Relaxed surfaces of Mn4PdPt3 (I4/mmm)

Miller indices refer to the conventional cell with roughly a = 5.7 Å, c = 7.3 Å. A slab's termination, or an adsorbate's site, needn't be the most stable one. Unless it was free, the lattice is the bulk crystal's, which may come from another functional.

A (101) slab (12 Mn, 3 Pd and 9 Pt atoms), relaxed in r2SCAN with the first 8 atoms held:
24
Lattice="5.4219 0 0 2.4524 4.8356 0 0 0 25.4764" pbc="T T F"
Pd 2.97 1.824 11.619
Mn 5.68 1.824 11.619
Mn 4.196 4.241 11.619
Pt 6.907 4.241 11.619
Pt 0.517 0.318 13.858
Mn 3.228 0.318 13.858
Mn 1.743 2.735 13.858
Pt 4.454 2.735 13.858
Mn 6.575 2.371 7.1
Mn 5.089 4.792 7.1
Pt 3.841 2.359 7.204
Pd 7.783 4.779 7.155
Mn 4.197 0.905 9.35
Mn 2.706 3.334 9.35
Pt 1.487 0.913 9.379
Pt 5.432 3.336 9.387
Pt 1.994 1.224 16.098
Mn 4.717 1.229 16.114
Pd 5.931 3.642 16.107
Mn 3.23 3.651 16.115
Pt 3.613 2.218 18.262
Pt 7.541 4.631 18.276
Mn 6.299 2.201 18.41
Mn 4.812 4.622 18.41

A (110) slab (12 Mn, 3 Pd and 9 Pt atoms, net moment 0.2 μB), relaxed in r2SCAN with the first 8 atoms held:
24
Lattice="5.4219 0 0 -0.5171 5.3972 0 0 0 24.3113" pbc="T T F"
Mn 1.226 1.349 11.153
Pt 3.937 1.349 11.153
Pt 0.968 4.048 11.153
Mn 3.679 4.048 11.153
Pd 0 0 13.159
Mn 2.711 0 13.159
Mn -0.259 2.699 13.159
Pt 2.452 2.699 13.159
Mn 1.229 1.353 7.04
Mn 3.676 4.045 7.04
Pt 3.934 1.352 7.24
Pt 0.971 4.045 7.24
Pt 0 0 9.147
Mn 2.711 0 9.128
Mn -0.259 2.699 9.128
Pd 2.452 2.699 9.141
Mn 1.227 1.35 15.177
Pt 3.925 1.361 15.172
Pt 0.98 4.036 15.172
Mn 3.678 4.047 15.177
Pt 0 0 17.062
Pd 2.452 2.699 17.124
Mn 2.711 0 17.214
Mn -0.259 2.699 17.214

A (213) slab (28 Mn, 7 Pd and 21 Pt atoms, net moment 1.3 μB), relaxed in r2SCAN with the first 24 atoms held:
56
Lattice="5.4219 0 0 -2.4524 12.3364 0 0 0 27.4462" pbc="T T F"
Pd 0.517 1.181 11.529
Mn 3.228 1.181 11.529
Mn -0.709 7.349 11.529
Pt 2.002 7.349 11.529
Pt 2.002 3.433 12.406
Mn 4.713 3.433 12.406
Mn 0.776 9.602 12.406
Pt 3.487 9.602 12.406
Mn 0.776 5.686 13.284
Pd 3.487 5.686 13.284
Pt -0.451 11.855 13.284
Mn 2.26 11.855 13.284
Mn 0.776 1.771 14.162
Pt 3.487 1.771 14.162
Pt -0.451 7.939 14.162
Mn 2.26 7.939 14.162
Pt -0.451 4.024 15.04
Mn 2.26 4.024 15.04
Mn -1.677 10.192 15.04
Pd 1.034 10.192 15.04
Mn 2.26 0.108 15.917
Pt 4.971 0.108 15.917
Pt 1.034 6.277 15.917
Mn 3.745 6.277 15.917
Mn 4.007 2.269 7.244
Pt 1.287 2.31 7.384
Mn 0.176 4.593 7.999
Pd 2.888 4.569 8.06
Mn 0.192 0.475 8.86
Mn 1.679 6.811 8.874
Pt 2.901 0.6 8.997
Pt -1.062 6.787 8.991
Mn 3.174 9.05 9.725
Mn 1.77 2.857 9.791
Pt 4.5 2.854 9.78
Pd 0.451 9.023 9.8
Mn 3.229 5.102 10.635
Mn -0.752 11.245 10.627
Pt 1.961 11.247 10.629
Pt 0.538 5.095 10.663
Mn 3.74 2.342 16.788
Pd 1.015 2.357 16.806
Mn -0.146 8.529 16.83
Pt 2.566 8.537 16.823
Mn -0.214 4.615 17.647
Pt -1.329 10.765 17.588
Pt 2.481 4.609 17.663
Mn 1.36 10.706 17.747
Pt 2.636 0.638 18.453
Pd -1.352 6.866 18.525
Mn -0.099 0.594 18.599
Mn 1.369 6.93 18.576
Pt 4.133 2.854 19.305
Mn 1.415 2.807 19.472
Pt 0.292 5.084 20.066
Mn 2.999 5.087 20.215

A (112) slab (16 Mn, 4 Pd and 12 Pt atoms, net moment 1.4 μB), relaxed in r2SCAN:
32
Lattice="5.4219 0 0 0 8.0251 0 0 0 25.0744" pbc="T T F"
Mn 4.041 6.055 7.227
Pt 1.319 6.037 7.374
Mn 0.196 0.102 8.431
Mn 0.202 3.942 8.448
Pd 2.921 3.986 8.499
Pt 2.907 0.011 8.588
Mn 1.699 2.013 9.804
Pt 4.406 2.007 9.814
Pt 4.5 6.005 9.843
Mn 1.768 6 9.856
Pt 0.512 3.997 11.191
Mn 3.222 4.008 11.174
Pd 0.518 8.023 11.18
Mn 3.23 8.017 11.195
Pt 2.004 1.998 12.524
Mn 4.71 1.998 12.518
Pt 2 6.01 12.55
Mn 4.715 6.01 12.557
Mn 0.774 4.005 13.879
Pd 3.486 4.011 13.895
Mn 0.782 8.02 13.9
Pt 3.491 8.01 13.883
Mn 2.236 1.988 15.218
Pt 4.926 1.993 15.231
Mn 2.305 6.026 15.27
Pt 5.019 6.019 15.261
Pt 1.097 4.023 16.486
Mn 3.807 4.115 16.643
Pd 1.083 7.999 16.575
Mn 3.802 7.955 16.626
Pt 2.685 2.025 17.7
Mn 5.385 2.042 17.847
